Relaxed structures from a DFT study of these cases:
- Ti in place of one Al atom in the top plane of the Al(111) surface
- Ti in place of one Al atom 2.4 Å below the Al(111) surface
- Ti in place of one Al atom 4.7 Å below the Al(111) surface

They can include metastable forms, forms that only their symmetry keeps from distorting, and reference structures, such as a clean host or a free molecule. Many lattices were held, and may come from another functional. Learned potentials proposed many of the starting structures, and made any amorphous part.

A slab (41 Al and 1 Ti atoms), relaxed in rev-vdW-DF2 with the first 14 atoms held:
42
Lattice="7.553 0 0 -3.7765 6.5411 0 0 0 25.2" pbc="T T F"
Al 4.316 0.623 5.5
Al -0.54 1.557 5.5
Al 2.158 2.492 5.5
Al 4.856 3.426 5.5
Al 0 4.361 5.5
Al 2.697 5.295 5.5
Al -2.158 6.23 5.5
Al 5.935 0.311 7.831
Al 1.079 1.246 7.831
Al 3.776 2.18 7.831
Al -1.079 3.115 7.831
Al 1.618 4.049 7.831
Al 4.316 4.984 7.831
Al -0.54 5.918 7.831
Al 0 0 10.137
Al 2.696 0.934 10.136
Al 5.396 1.868 10.136
Al 0.544 2.8 10.13
Al 3.237 3.739 10.136
Al -1.624 4.67 10.13
Al 1.08 5.612 10.13
Al 4.332 0.619 12.507
Al -0.558 1.567 12.515
Al 2.146 2.48 12.507
Al 4.851 3.443 12.507
Al -0.001 4.361 12.483
Al 2.698 5.274 12.515
Al -2.141 6.241 12.514
Al -1.118 3.14 14.847
Al 1.613 4.004 14.847
Al -0.501 5.939 14.847
Al 5.958 0.307 14.861
Al 1.061 1.227 14.861
Al 3.775 2.181 14.869
Al 4.306 5.008 14.861
Ti 7.552 0 17.093
Al 2.647 0.925 17.212
Al 5.426 1.831 17.212
Al 0.504 2.784 17.208
Al 3.252 3.785 17.212
Al -1.618 4.711 17.209
Al 1.111 5.586 17.209

A slab (41 Al and 1 Ti atoms), relaxed in rev-vdW-DF2 with the first 14 atoms held:
42
Lattice="7.553 0 0 -3.7765 6.5411 0 0 0 25.2" pbc="T T F"
Al 4.316 0.623 5.5
Al -0.54 1.557 5.5
Al 2.158 2.492 5.5
Al 4.856 3.426 5.5
Al 0 4.361 5.5
Al 2.697 5.295 5.5
Al -2.158 6.23 5.5
Al 5.935 0.311 7.831
Al 1.079 1.246 7.831
Al 3.776 2.18 7.831
Al -1.079 3.115 7.831
Al 1.618 4.049 7.831
Al 4.316 4.984 7.831
Al -0.54 5.918 7.831
Al 2.693 0.937 10.117
Al 5.395 1.871 10.1
Al 0.536 2.794 10.143
Al 3.247 3.74 10.144
Al -1.615 4.675 10.117
Al 1.07 5.617 10.145
Al 3.776 6.536 10.113
Al 4.277 0.67 12.464
Al -0.563 1.509 12.463
Al 2.124 2.498 12.529
Al 4.909 3.44 12.465
Al 0.014 4.39 12.527
Al 2.712 5.272 12.527
Al -2.16 6.235 12.506
Al 5.922 0.287 14.808
Al 3.755 2.206 14.807
Al -1.053 3.125 14.806
Ti 1.616 4.054 14.85
Al 1.072 1.267 14.859
Al 4.299 4.978 14.86
Al -0.527 5.915 14.86
Al 5.388 1.877 17.18
Al 0.541 2.825 17.245
Al 3.215 3.741 17.247
Al 1.082 5.6 17.247
Al 7.532 0.021 17.274
Al 2.709 0.944 17.27
Al -1.631 4.66 17.273

A slab (41 Al and 1 Ti atoms), relaxed in rev-vdW-DF2 with the first 14 atoms held:
42
Lattice="7.553 0 0 -3.7765 6.5411 0 0 0 25.2" pbc="T T F"
Al 4.316 0.623 5.5
Al -0.54 1.557 5.5
Al 2.158 2.492 5.5
Al 4.856 3.426 5.5
Al 0 4.361 5.5
Al 2.697 5.295 5.5
Al -2.158 6.23 5.5
Al 5.935 0.311 7.831
Al 1.079 1.246 7.831
Al 3.776 2.18 7.831
Al -1.079 3.115 7.831
Al 1.618 4.049 7.831
Al 4.316 4.984 7.831
Al -0.54 5.918 7.831
Al 2.716 0.945 10.139
Al 5.395 1.848 10.138
Al 0.539 2.803 10.128
Al 3.221 3.77 10.094
Al -1.64 4.642 10.095
Al 1.058 5.616 10.138
Al -3.741 6.538 10.092
Ti 4.312 0.622 12.464
Al -0.56 1.552 12.507
Al 2.168 2.48 12.507
Al 4.857 3.411 12.469
Al 0.002 4.377 12.506
Al 2.681 5.299 12.468
Al -2.151 6.24 12.47
Al 5.883 0.291 14.777
Al 1.024 1.237 14.826
Al 3.81 2.148 14.779
Al -1.066 3.162 14.824
Al 1.644 4.008 14.824
Al 4.31 4.982 14.789
Al -0.538 5.965 14.778
Al 2.681 0.923 17.208
Al 5.384 1.877 17.207
Al 0.533 2.801 17.191
Al 3.247 3.715 17.197
Al -1.627 4.695 17.198
Al 1.073 5.603 17.207
Al 3.737 6.526 17.196
